Relaxed structures from a DFT study of Hf(NMe2)4 adsorbed on bare β-Mo2N(001)

They can include metastable forms and reference structures, such as a clean host or a free molecule. Learned potentials proposed many of the starting structures, and made any amorphous part.

A slab (C8H24HfMo64N36), relaxed in r2SCAN+rVV10 with the first 48 atoms held:
133
Lattice="12.0144 0 0 0 12.0144 0 0 0 30" pbc="T T F"
Mo 3.004 0 5
Mo 9.011 0 5
Mo 0 3.004 5
Mo 6.007 3.004 5
Mo 3.004 6.007 5
Mo 9.011 6.007 5
Mo 0 9.011 5
Mo 6.007 9.011 5
N 4.505 1.502 5.111
N 10.513 1.502 5.111
N 1.502 4.505 5.111
N 7.509 4.505 5.111
N 4.505 7.509 5.111
N 10.513 7.509 5.111
N 1.502 10.513 5.111
N 7.509 10.513 5.111
Mo 0 0 5.221
Mo 6.007 0 5.221
Mo 3.004 3.004 5.221
Mo 9.011 3.004 5.221
Mo 0 6.007 5.221
Mo 6.007 6.007 5.221
Mo 3.004 9.011 5.221
Mo 9.011 9.011 5.221
Mo 1.502 1.502 6.975
Mo 7.509 1.502 6.975
Mo 4.505 4.505 6.975
Mo 10.513 4.505 6.975
Mo 1.502 7.509 6.975
Mo 7.509 7.509 6.975
Mo 4.505 10.513 6.975
Mo 10.513 10.513 6.975
N 3.004 0 7.085
N 9.011 0 7.085
N 0 3.004 7.085
N 6.007 3.004 7.085
N 3.004 6.007 7.085
N 9.011 6.007 7.085
N 0 9.011 7.085
N 6.007 9.011 7.085
Mo 4.505 1.502 7.196
Mo 10.513 1.502 7.196
Mo 1.502 4.505 7.196
Mo 7.509 4.505 7.196
Mo 4.505 7.509 7.196
Mo 10.513 7.509 7.196
Mo 1.502 10.513 7.196
Mo 7.509 10.513 7.196
N 10.53 10.528 9.043
N 1.474 1.473 9.066
N 7.517 1.496 9.074
N 4.495 4.495 9.093
N 10.52 4.501 9.067
N 1.494 7.518 9.077
N 7.516 7.513 9.07
Mo 9.026 9.02 9.117
N 4.5 10.519 9.073
Mo 6.009 0.004 9.182
Mo 2.993 2.99 9.175
Mo 9.014 2.997 9.18
Mo -0.001 6.007 9.187
Mo 6.008 6.008 9.18
Mo 2.992 9.017 9.19
Mo 0.004 2.999 9.314
Mo 6.015 3.005 9.303
Mo 3.008 6.013 9.305
Mo 9.008 5.992 9.296
Mo 5.993 8.999 9.291
Mo 12.003 9.022 9.331
Mo 2.997 12.009 9.312
Mo 9.027 12 9.327
Mo 11.999 11.988 9.258
Mo 4.538 1.515 10.941
Mo 1.519 4.539 10.949
Mo 7.471 10.508 10.94
Mo 1.611 1.6 11.048
Mo 7.509 4.506 10.971
Mo 4.51 7.511 10.975
Mo 10.51 7.481 10.952
Mo 7.506 1.48 11.058
Mo 10.511 1.543 11.09
Mo 4.527 4.515 11.078
Mo 10.517 4.517 11.057
Mo 7.447 7.445 11.054
Mo 1.512 7.503 11.06
Mo 10.415 10.402 11.149
Mo 4.536 10.494 11.056
Mo 1.552 10.55 11.101
N 8.924 8.941 11.215
N 8.977 3.034 11.326
N 3.035 8.984 11.347
N 5.999 0.003 11.384
N 0.051 0.066 11.352
N 3.061 3.058 11.386
N 0.011 6.003 11.376
N 5.987 5.988 11.384
H 10.092 7.939 13.233
N 10.687 1.669 13.342
N 1.665 10.943 13.331
H 3.479 0.057 13.391
H 2.016 1.041 13.415
H 10.852 3.788 13.433
H 11.754 8.576 13.434
N 10.238 10.053 13.41
H 0.386 2.924 13.453
H 8.372 11.052 13.512
Hf 11.615 11.668 13.494
H 8.739 0.881 13.621
H 8.277 9.294 13.648
C 10.719 8.71 13.74
C 2.449 0.083 13.776
C 11.368 2.877 13.807
H 1.63 8.882 13.817
H 8.871 2.617 13.884
C 8.868 10.174 13.932
C 9.384 1.66 14.031
H 3.189 9.654 14.039
C 2.107 9.805 14.146
H 10.625 8.484 14.81
H 2.475 0.143 14.871
H 11.348 2.952 14.901
H 8.855 10.256 15.025
H 9.51 1.485 15.108
H 1.875 9.973 15.206
H 0.786 1.55 15.613
N 11.687 11.763 15.585
H 10.693 9.975 16.091
C 0.326 0.832 16.294
C 11.19 10.82 16.563
H 11.635 1.39 16.932
H 1.123 0.46 16.959
H 12.002 10.416 17.191
H 10.467 11.289 17.25

A slab (C8H24HfMo64N36), relaxed in r2SCAN+rVV10 with the first 48 atoms held:
133
Lattice="12.0144 0 0 0 12.0144 0 0 0 30" pbc="T T F"
Mo 3.004 0 5
Mo 9.011 0 5
Mo 0 3.004 5
Mo 6.007 3.004 5
Mo 3.004 6.007 5
Mo 9.011 6.007 5
Mo 0 9.011 5
Mo 6.007 9.011 5
N 4.505 1.502 5.111
N 10.513 1.502 5.111
N 1.502 4.505 5.111
N 7.509 4.505 5.111
N 4.505 7.509 5.111
N 10.513 7.509 5.111
N 1.502 10.513 5.111
N 7.509 10.513 5.111
Mo 0 0 5.221
Mo 6.007 0 5.221
Mo 3.004 3.004 5.221
Mo 9.011 3.004 5.221
Mo 0 6.007 5.221
Mo 6.007 6.007 5.221
Mo 3.004 9.011 5.221
Mo 9.011 9.011 5.221
Mo 1.502 1.502 6.975
Mo 7.509 1.502 6.975
Mo 4.505 4.505 6.975
Mo 10.513 4.505 6.975
Mo 1.502 7.509 6.975
Mo 7.509 7.509 6.975
Mo 4.505 10.513 6.975
Mo 10.513 10.513 6.975
N 3.004 0 7.085
N 9.011 0 7.085
N 0 3.004 7.085
N 6.007 3.004 7.085
N 3.004 6.007 7.085
N 9.011 6.007 7.085
N 0 9.011 7.085
N 6.007 9.011 7.085
Mo 4.505 1.502 7.196
Mo 10.513 1.502 7.196
Mo 1.502 4.505 7.196
Mo 7.509 4.505 7.196
Mo 4.505 7.509 7.196
Mo 10.513 7.509 7.196
Mo 1.502 10.513 7.196
Mo 7.509 10.513 7.196
N 7.496 1.498 9.049
Mo 2.992 3.012 9.048
N 4.506 4.498 9.049
N 4.514 10.525 9.045
N 1.511 1.499 9.053
N 10.504 4.496 9.085
N 1.513 7.52 9.085
N 7.503 7.5 9.084
N 10.521 10.518 9.082
Mo 0.025 0.007 9.195
Mo 5.999 0.009 9.159
Mo 8.977 2.973 9.198
Mo 5.995 5.983 9.199
Mo 12.006 6.016 9.181
Mo 3.033 9.045 9.201
Mo 9.029 8.99 9.182
Mo 9.005 0.001 9.319
Mo 6.046 3.01 9.326
Mo 12.009 2.997 9.291
Mo 3.018 6.016 9.296
Mo 9.009 5.994 9.302
Mo 0.012 9.013 9.302
Mo 6.005 9.02 9.325
Mo 3.002 11.98 9.323
Mo 1.494 4.517 10.932
Mo 7.542 10.475 10.926
Mo 1.444 1.454 11.049
Mo 10.529 1.507 10.958
Mo 7.537 4.526 10.97
Mo 4.509 7.502 10.965
Mo 10.523 7.502 10.964
Mo 1.479 10.497 10.97
Mo 4.44 1.583 11.061
N 2.941 3.055 11.126
Mo 10.56 4.511 11.067
Mo 4.551 4.552 11.057
Mo 1.488 7.462 11.067
Mo 7.551 7.509 11.063
Mo 10.504 10.477 11.061
Mo 7.587 1.526 11.158
Mo 4.446 10.451 11.159
N 6.082 11.934 11.282
N 9.058 3.041 11.357
N 6.04 6.037 11.382
N 12.006 6.011 11.386
N 2.957 8.961 11.355
N 9.041 8.981 11.399
N 11.978 11.983 11.387
H 3.943 4.077 13.181
H 2.347 0.896 13.323
N 4.171 1.961 13.318
N 7.661 1.131 13.368
H 5.644 3.474 13.364
H 4.994 8.245 13.446
H 6.494 9.179 13.423
N 4.722 10.353 13.385
H 8.216 11.083 13.414
H 9.57 0.189 13.478
Hf 5.591 0.385 13.458
H 2.18 2.664 13.504
C 4.609 3.312 13.663
C 8.534 0.042 13.824
C 2.788 1.793 13.781
H 7.488 3.194 13.836
C 5.473 9.172 13.817
H 2.78 11.106 13.794
H 2.933 9.36 13.933
H 9.093 2.522 14.066
C 3.446 10.31 14.124
C 8.023 2.306 14.174
H 4.512 3.531 14.734
H 2.723 1.672 14.869
H 5.502 9.093 14.911
H 8.538 11.986 14.919
H 7.799 2.136 15.235
H 3.614 10.416 15.203
N 5.544 0.415 15.546
H 6.773 10.704 15.549
H 4.385 2.094 16.071
C 6.267 11.382 16.241
C 4.952 1.288 16.532
H 5.601 10.768 16.869
H 7.042 11.793 16.91
H 4.265 0.741 17.2
H 5.713 1.75 17.182

A slab (C8H24HfMo64N36), relaxed in r2SCAN+rVV10 with the first 48 atoms held:
133
Lattice="12.0144 0 0 0 12.0144 0 0 0 30" pbc="T T F"
Mo 3.004 0 5
Mo 9.011 0 5
Mo 0 3.004 5
Mo 6.007 3.004 5
Mo 3.004 6.007 5
Mo 9.011 6.007 5
Mo 0 9.011 5
Mo 6.007 9.011 5
N 4.505 1.502 5.111
N 10.513 1.502 5.111
N 1.502 4.505 5.111
N 7.509 4.505 5.111
N 4.505 7.509 5.111
N 10.513 7.509 5.111
N 1.502 10.513 5.111
N 7.509 10.513 5.111
Mo 0 0 5.221
Mo 6.007 0 5.221
Mo 3.004 3.004 5.221
Mo 9.011 3.004 5.221
Mo 0 6.007 5.221
Mo 6.007 6.007 5.221
Mo 3.004 9.011 5.221
Mo 9.011 9.011 5.221
Mo 1.502 1.502 6.975
Mo 7.509 1.502 6.975
Mo 4.505 4.505 6.975
Mo 10.513 4.505 6.975
Mo 1.502 7.509 6.975
Mo 7.509 7.509 6.975
Mo 4.505 10.513 6.975
Mo 10.513 10.513 6.975
N 3.004 0 7.085
N 9.011 0 7.085
N 0 3.004 7.085
N 6.007 3.004 7.085
N 3.004 6.007 7.085
N 9.011 6.007 7.085
N 0 9.011 7.085
N 6.007 9.011 7.085
Mo 4.505 1.502 7.196
Mo 10.513 1.502 7.196
Mo 1.502 4.505 7.196
Mo 7.509 4.505 7.196
Mo 4.505 7.509 7.196
Mo 10.513 7.509 7.196
Mo 1.502 10.513 7.196
Mo 7.509 10.513 7.196
N 1.508 1.505 9.044
N 4.508 10.519 9.043
N 7.499 1.496 9.057
Mo 2.983 2.979 9.135
N 4.5 4.496 9.057
N 10.509 4.497 9.087
N 1.508 7.516 9.08
N 7.501 7.506 9.087
N 10.519 10.519 9.08
Mo 5.983 11.994 9.133
Mo 0.036 0.028 9.175
Mo 8.993 2.995 9.195
Mo 5.998 5.989 9.195
Mo 12.007 6.016 9.185
Mo 3.031 9.046 9.175
Mo 9.02 9.004 9.185
Mo 9.007 0.002 9.299
Mo 0.006 2.991 9.324
Mo 6.047 3.044 9.28
Mo 3.005 6.003 9.299
Mo 9.015 6.011 9.305
Mo 5.995 9.017 9.323
Mo 11.993 8.989 9.293
Mo 2.975 11.985 9.312
Mo 10.504 1.497 10.966
Mo 4.567 1.564 11.025
Mo 1.516 4.521 10.953
Mo 7.543 4.54 10.952
Mo 4.501 7.501 10.966
Mo 10.515 7.512 10.965
Mo 1.488 10.498 10.992
Mo 7.525 10.527 10.953
Mo 7.565 1.568 11.062
Mo 10.552 4.505 11.069
Mo 4.569 4.561 11.061
Mo 1.464 7.456 11.061
Mo 7.508 7.549 11.069
Mo 10.46 10.475 11.061
Mo 1.5 1.372 11.163
N 2.978 3.054 11.217
Mo 4.378 10.511 11.162
N 6.056 11.99 11.215
N 2.957 8.948 11.289
N 11.952 11.968 11.29
N 9.048 3.045 11.38
N 6.048 6.045 11.38
N 11.995 6.005 11.393
N 9.009 8.992 11.392
H 7.038 2.479 13.139
H 5.439 4.043 13.144
N 4.987 1.98 13.265
H 6.705 0.723 13.371
N 1.469 1.325 13.412
H 3.695 3.668 13.396
N 4.34 10.474 13.411
Hf 3.484 0.472 13.522
H 1.881 3.41 13.523
H 6.414 10.936 13.519
C 6.381 1.727 13.637
C 4.708 3.365 13.648
H 11.465 0.723 13.712
H 3.78 8.443 13.705
H 2.44 9.582 13.753
H 0.615 11.42 13.751
H 0.236 2.958 13.936
H 6.004 9.275 13.919
C 0.466 0.454 14.037
C 1.285 2.649 14.028
C 3.491 9.452 14.034
C 5.67 10.316 14.021
H 6.556 1.859 14.711
H 4.854 3.538 14.721
H 0.507 0.544 15.127
H 1.56 2.633 15.093
H 3.585 9.49 15.124
H 5.651 10.582 15.088
N 3.601 0.583 15.594
H 2.111 11.089 15.71
H 5.058 2.041 16.017
C 2.733 11.714 16.355
C 4.385 1.358 16.527
H 2.054 0.266 17.012
H 3.313 11.036 17.002
H 4.997 0.711 17.176
H 3.745 1.958 17.194

A slab (C8H24HfMo64N36), relaxed in r2SCAN+rVV10 with the first 48 atoms held:
133
Lattice="12.0144 0 0 0 12.0144 0 0 0 30" pbc="T T F"
Mo 3.004 0 5
Mo 9.011 0 5
Mo 0 3.004 5
Mo 6.007 3.004 5
Mo 3.004 6.007 5
Mo 9.011 6.007 5
Mo 0 9.011 5
Mo 6.007 9.011 5
N 4.505 1.502 5.111
N 10.513 1.502 5.111
N 1.502 4.505 5.111
N 7.509 4.505 5.111
N 4.505 7.509 5.111
N 10.513 7.509 5.111
N 1.502 10.513 5.111
N 7.509 10.513 5.111
Mo 0 0 5.221
Mo 6.007 0 5.221
Mo 3.004 3.004 5.221
Mo 9.011 3.004 5.221
Mo 0 6.007 5.221
Mo 6.007 6.007 5.221
Mo 3.004 9.011 5.221
Mo 9.011 9.011 5.221
Mo 1.502 1.502 6.975
Mo 7.509 1.502 6.975
Mo 4.505 4.505 6.975
Mo 10.513 4.505 6.975
Mo 1.502 7.509 6.975
Mo 7.509 7.509 6.975
Mo 4.505 10.513 6.975
Mo 10.513 10.513 6.975
N 3.004 0 7.085
N 9.011 0 7.085
N 0 3.004 7.085
N 6.007 3.004 7.085
N 3.004 6.007 7.085
N 9.011 6.007 7.085
N 0 9.011 7.085
N 6.007 9.011 7.085
Mo 4.505 1.502 7.196
Mo 10.513 1.502 7.196
Mo 1.502 4.505 7.196
Mo 7.509 4.505 7.196
Mo 4.505 7.509 7.196
Mo 10.513 7.509 7.196
Mo 1.502 10.513 7.196
Mo 7.509 10.513 7.196
Mo 12.005 0.011 9.037
N 1.508 7.522 9.048
N 4.494 10.505 9.047
N 1.504 1.492 9.052
N 7.499 1.491 9.085
N 4.5 4.496 9.083
N 10.523 4.515 9.085
N 7.518 7.515 9.084
N 10.521 10.511 9.051
Mo 2.995 2.977 9.197
Mo 9.002 3.012 9.181
Mo 0.031 6.042 9.2
Mo 6.028 5.988 9.183
Mo 2.995 9.019 9.155
Mo 9.036 9.023 9.198
Mo 5.973 11.985 9.201
Mo 3.04 0.003 9.324
Mo 0.009 3.011 9.291
Mo 6.005 2.991 9.302
Mo 3.004 6.014 9.321
Mo 9.024 6.009 9.303
Mo 5.999 9.012 9.323
Mo 12.01 8.973 9.326
Mo 9.002 12.002 9.294
Mo 10.502 1.511 10.928
Mo 4.541 7.475 10.927
Mo 4.525 1.524 10.971
Mo 1.499 4.491 10.959
Mo 7.517 4.496 10.964
Mo 10.493 7.484 10.97
Mo 7.52 10.512 10.962
N 11.961 0.057 11.111
Mo 7.556 1.513 11.067
Mo 1.548 1.559 11.051
Mo 4.545 4.511 11.061
Mo 10.505 4.457 11.067
Mo 7.506 7.468 11.062
Mo 10.461 10.467 11.055
Mo 1.427 10.581 11.058
Mo 1.467 7.436 11.159
Mo 4.573 10.563 11.16
N 3.086 8.931 11.28
N 6.058 0.043 11.357
N 3.037 3.039 11.387
N 9.006 3.01 11.386
N 6.037 5.977 11.402
N 11.974 5.958 11.358
N 8.979 8.977 11.384
H 10.991 11.213 13.208
H 2.295 0.605 13.327
H 0.532 0.932 13.342
N 1.082 10.896 13.307
H 3.826 6.611 13.426
N 1.827 7.357 13.377
H 5.68 8.376 13.42
H 11.52 9.498 13.407
N 4.666 10.248 13.381
H 2.582 5.368 13.481
Hf 2.607 9.425 13.458
H 6.741 9.783 13.461
C 1.33 0.266 13.72
C 11.733 10.529 13.69
H 4.096 0.238 13.793
C 2.83 6.384 13.832
H 11.784 7.664 13.798
C 5.772 9.391 13.822
H 0.33 6.022 14.047
H 5.81 11.922 13.989
C 4.808 11.503 14.14
C 0.613 7.075 14.159
H 1.348 0.387 14.809
H 11.549 10.64 14.765
H 2.89 6.361 14.927
H 5.829 9.344 14.917
H 0.772 7.293 15.223
H 4.648 11.334 15.212
H 4.15 8.095 15.528
N 2.556 9.49 15.542
H 1.024 10.83 16.075
C 3.524 8.656 16.228
C 1.769 10.183 16.533
H 3.039 7.918 16.887
H 4.204 9.251 16.861
H 1.236 9.482 17.196
H 2.398 10.813 17.185

The free adsorbate (C8H24HfN4), relaxed in r2SCAN+rVV10:
37
C8H24HfN4
Hf 0.024 0.014 0.004
C -0.73 2.655 -1.354
N -1.175 1.326 -0.99
C -2.504 1.05 -1.49
H 0.284 2.838 -0.988
H -0.722 2.8 -2.446
H -1.383 3.433 -0.93
H -2.554 1.13 -2.587
H -3.245 1.753 -1.08
H -2.818 0.039 -1.219
C 3.137 0.626 0.305
N 1.964 0.355 -0.492
C 2.245 0.373 -1.913
H 3.566 1.613 0.074
H 2.887 0.612 1.367
H 3.928 -0.118 0.131
H 1.331 0.191 -2.494
H 2.974 -0.4 -2.201
H 2.647 1.344 -2.24
C -0.955 1.324 2.728
N -0.233 0.31 1.997
C 0.341 -0.692 2.875
H -1.383 2.056 2.041
H -0.302 1.86 3.433
H -1.778 0.892 3.319
H 0.865 -1.462 2.297
H 1.068 -0.255 3.575
H -0.428 -1.201 3.475
C -1.702 -2.469 0.151
N -0.511 -1.902 -0.448
C 0.173 -2.856 -1.29
H -2.188 -1.744 0.813
H -2.439 -2.771 -0.609
H -1.472 -3.361 0.754
H 1.075 -2.415 -1.72
H 0.478 -3.752 -0.727
H -0.463 -3.199 -2.119

A slab (C8H24HfMo64N36), relaxed in rev-vdW-DF2 with the first 48 atoms held:
133
Lattice="12.0456 0 0 0 12.0456 0 0 0 30.078" pbc="T T F"
Mo 3.012 0 5.013
Mo 9.034 0 5.013
Mo 0 3.012 5.013
Mo 6.023 3.012 5.013
Mo 3.012 6.023 5.013
Mo 9.034 6.023 5.013
Mo 0 9.034 5.013
Mo 6.023 9.034 5.013
N 4.517 1.506 5.124
N 10.54 1.506 5.124
N 1.506 4.517 5.124
N 7.529 4.517 5.124
N 4.517 7.529 5.124
N 10.54 7.529 5.124
N 1.506 10.54 5.124
N 7.529 10.54 5.124
Mo 0 0 5.235
Mo 6.023 0 5.235
Mo 3.012 3.012 5.235
Mo 9.034 3.012 5.235
Mo 0 6.023 5.235
Mo 6.023 6.023 5.235
Mo 3.012 9.034 5.235
Mo 9.034 9.034 5.235
Mo 1.506 1.506 6.993
Mo 7.529 1.506 6.993
Mo 4.517 4.517 6.993
Mo 10.54 4.517 6.993
Mo 1.506 7.529 6.993
Mo 7.529 7.529 6.993
Mo 4.517 10.54 6.993
Mo 10.54 10.54 6.993
N 3.012 0 7.103
N 9.034 0 7.103
N 0 3.012 7.103
N 6.023 3.012 7.103
N 3.012 6.023 7.103
N 9.034 6.023 7.103
N 0 9.034 7.103
N 6.023 9.034 7.103
Mo 4.517 1.506 7.215
Mo 10.54 1.506 7.215
Mo 1.506 4.517 7.215
Mo 7.529 4.517 7.215
Mo 4.517 7.529 7.215
Mo 10.54 7.529 7.215
Mo 1.506 10.54 7.215
Mo 7.529 10.54 7.215
N 1.512 1.499 9.079
N 7.516 1.501 9.076
Mo 3.003 3.019 9.111
N 4.523 4.511 9.078
N 10.533 4.508 9.108
N 1.514 7.536 9.108
N 7.525 7.524 9.103
N 10.545 10.543 9.103
N 4.523 10.551 9.074
Mo 0.016 0.003 9.209
Mo 6.012 0.01 9.205
Mo 9.005 2.985 9.218
Mo 6.019 6.008 9.211
Mo 12.039 6.03 9.201
Mo 9.048 9.02 9.202
Mo 3.038 9.063 9.218
Mo 9.027 0.002 9.34
Mo 6.052 3.01 9.344
Mo 12.041 3.005 9.311
Mo 3.02 6.028 9.313
Mo 9.032 6.01 9.321
Mo 0.012 9.037 9.32
Mo 6.02 9.043 9.342
Mo 3.014 12.017 9.343
Mo 10.559 1.51 10.996
Mo 1.492 4.531 10.978
Mo 7.548 4.536 11.007
Mo 4.514 7.511 10.999
Mo 10.547 7.522 11.005
Mo 1.487 10.524 11.007
Mo 7.56 10.506 10.976
Mo 1.464 1.477 11.078
Mo 4.454 1.573 11.106
Mo 10.579 4.528 11.099
Mo 4.544 4.555 11.08
Mo 1.493 7.49 11.099
Mo 7.561 7.525 11.09
Mo 10.543 10.509 11.089
Mo 7.606 1.528 11.197
N 2.955 3.065 11.199
Mo 4.487 10.467 11.196
N 6.082 11.985 11.322
N 9.078 3.047 11.374
N 6.044 6.041 11.393
N 12.038 6.03 11.402
N 2.974 8.99 11.372
N 9.062 9.007 11.407
N 12.026 12.025 11.395
H 2.47 0.625 13.435
N 7.721 1.179 13.42
N 4.17 1.891 13.374
H 2.097 2.387 13.422
H 5.515 3.531 13.416
H 3.764 3.987 13.356
N 4.799 10.353 13.422
Hf 5.652 0.365 13.525
H 9.757 0.531 13.521
H 5.324 8.281 13.506
H 6.709 9.39 13.468
H 8.571 11.26 13.451
C 2.792 1.608 13.809
H 7.322 3.236 13.842
C 4.51 3.265 13.775
H 2.759 10.855 13.81
C 8.747 0.222 13.871
C 5.689 9.268 13.872
H 3.16 9.15 14.048
H 9.004 2.744 14.071
C 7.958 2.414 14.197
C 3.541 10.179 14.18
H 2.685 1.613 14.909
H 4.479 3.409 14.87
H 8.777 0.159 14.974
H 5.732 9.218 14.975
H 7.762 2.247 15.273
H 3.699 10.368 15.258
N 5.632 0.383 15.62
H 7.082 10.867 15.6
H 4.246 1.889 16.166
C 6.506 11.487 16.305
C 4.929 1.162 16.619
H 5.934 10.793 16.957
H 7.241 12.005 16.957
H 4.326 0.514 17.293
H 5.631 1.725 17.27

A slab (C8H24HfMo64N36), relaxed in vdW-DF2 with the first 48 atoms held:
133
Lattice="12.3616 0 0 0 12.3616 0 0 0 30.867" pbc="T T F"
Mo 3.091 0 5.144
Mo 9.271 0 5.144
Mo 0 3.091 5.144
Mo 6.181 3.091 5.144
Mo 3.091 6.181 5.144
Mo 9.271 6.181 5.144
Mo 0 9.271 5.144
Mo 6.181 9.271 5.144
N 4.635 1.545 5.259
N 10.817 1.545 5.259
N 1.545 4.635 5.259
N 7.726 4.635 5.259
N 4.635 7.726 5.259
N 10.817 7.726 5.259
N 1.545 10.817 5.259
N 7.726 10.817 5.259
Mo 0 0 5.372
Mo 6.181 0 5.372
Mo 3.091 3.091 5.372
Mo 9.271 3.091 5.372
Mo 0 6.181 5.372
Mo 6.181 6.181 5.372
Mo 3.091 9.271 5.372
Mo 9.271 9.271 5.372
Mo 1.545 1.545 7.177
Mo 7.726 1.545 7.177
Mo 4.635 4.635 7.177
Mo 10.817 4.635 7.177
Mo 1.545 7.726 7.177
Mo 7.726 7.726 7.177
Mo 4.635 10.817 7.177
Mo 10.817 10.817 7.177
N 3.091 0 7.29
N 9.271 0 7.29
N 0 3.091 7.29
N 6.181 3.091 7.29
N 3.091 6.181 7.29
N 9.271 6.181 7.29
N 0 9.271 7.29
N 6.181 9.271 7.29
Mo 4.635 1.545 7.404
Mo 10.817 1.545 7.404
Mo 1.545 4.635 7.404
Mo 7.726 4.635 7.404
Mo 4.635 7.726 7.404
Mo 10.817 7.726 7.404
Mo 1.545 10.817 7.404
Mo 7.726 10.817 7.404
N 1.56 1.54 9.329
N 7.704 1.533 9.329
N 4.642 4.621 9.33
N 4.646 10.839 9.331
Mo 3.084 3.099 9.369
N 10.804 4.623 9.363
N 1.558 7.739 9.362
N 7.719 7.721 9.354
Mo 9.29 9.255 9.445
N 10.823 10.825 9.356
Mo 0.017 0.004 9.456
Mo 6.156 0.022 9.518
Mo 9.23 3.056 9.474
Mo 6.178 6.165 9.454
Mo 12.354 6.19 9.452
Mo 3.126 9.313 9.472
Mo 9.257 0.004 9.637
Mo 6.215 3.087 9.646
Mo 12.353 3.083 9.593
Mo 3.096 6.189 9.591
Mo 9.275 6.171 9.604
Mo 0.012 9.269 9.605
Mo 6.179 9.284 9.634
Mo 3.092 12.327 9.649
Mo 10.835 1.555 11.298
Mo 1.541 4.639 11.285
Mo 7.747 4.659 11.31
Mo 4.624 7.704 11.296
Mo 10.822 7.72 11.309
Mo 1.524 10.792 11.312
Mo 7.769 10.779 11.284
Mo 1.472 1.499 11.377
Mo 4.548 1.624 11.432
Mo 4.685 4.711 11.375
Mo 10.871 4.652 11.406
Mo 1.532 7.67 11.406
Mo 7.763 7.721 11.393
Mo 10.824 10.78 11.396
Mo 7.816 1.588 11.522
N 3.034 3.151 11.518
Mo 4.613 10.718 11.522
N 9.328 3.144 11.682
N 6.212 6.214 11.708
N 12.356 6.187 11.714
N 3.042 9.216 11.681
N 9.302 9.241 11.71
N 6.261 12.286 11.715
N 12.331 12.331 11.707
N 7.895 1.282 13.823
N 4.975 10.626 13.82
N 4.254 1.859 13.858
H 2.141 2.197 13.855
H 5.669 8.595 13.949
H 6.957 9.794 13.872
H 8.908 11.751 13.902
Hf 5.811 0.373 13.953
H 2.622 0.487 13.962
H 9.982 0.788 13.956
H 5.469 3.613 13.962
H 3.723 3.925 13.977
H 7.355 3.319 14.219
C 9.009 0.403 14.298
C 2.872 1.492 14.286
C 4.513 3.252 14.335
C 5.962 9.6 14.284
H 2.905 10.98 14.259
H 9.059 2.962 14.453
H 3.421 9.317 14.486
C 8.047 2.565 14.586
C 3.729 10.362 14.609
H 9.036 0.361 15.393
H 2.754 1.548 15.375
H 4.523 3.31 15.43
H 6.026 9.587 15.377
H 7.867 2.406 15.657
H 3.893 10.557 15.677
N 5.896 0.291 16.081
H 7.488 11.226 16.073
H 4.359 1.644 16.656
C 6.865 11.782 16.774
C 5.09 0.975 17.102
H 7.538 0.002 17.424
H 6.356 11.045 17.417
H 4.544 0.256 17.734
H 5.722 1.576 17.776
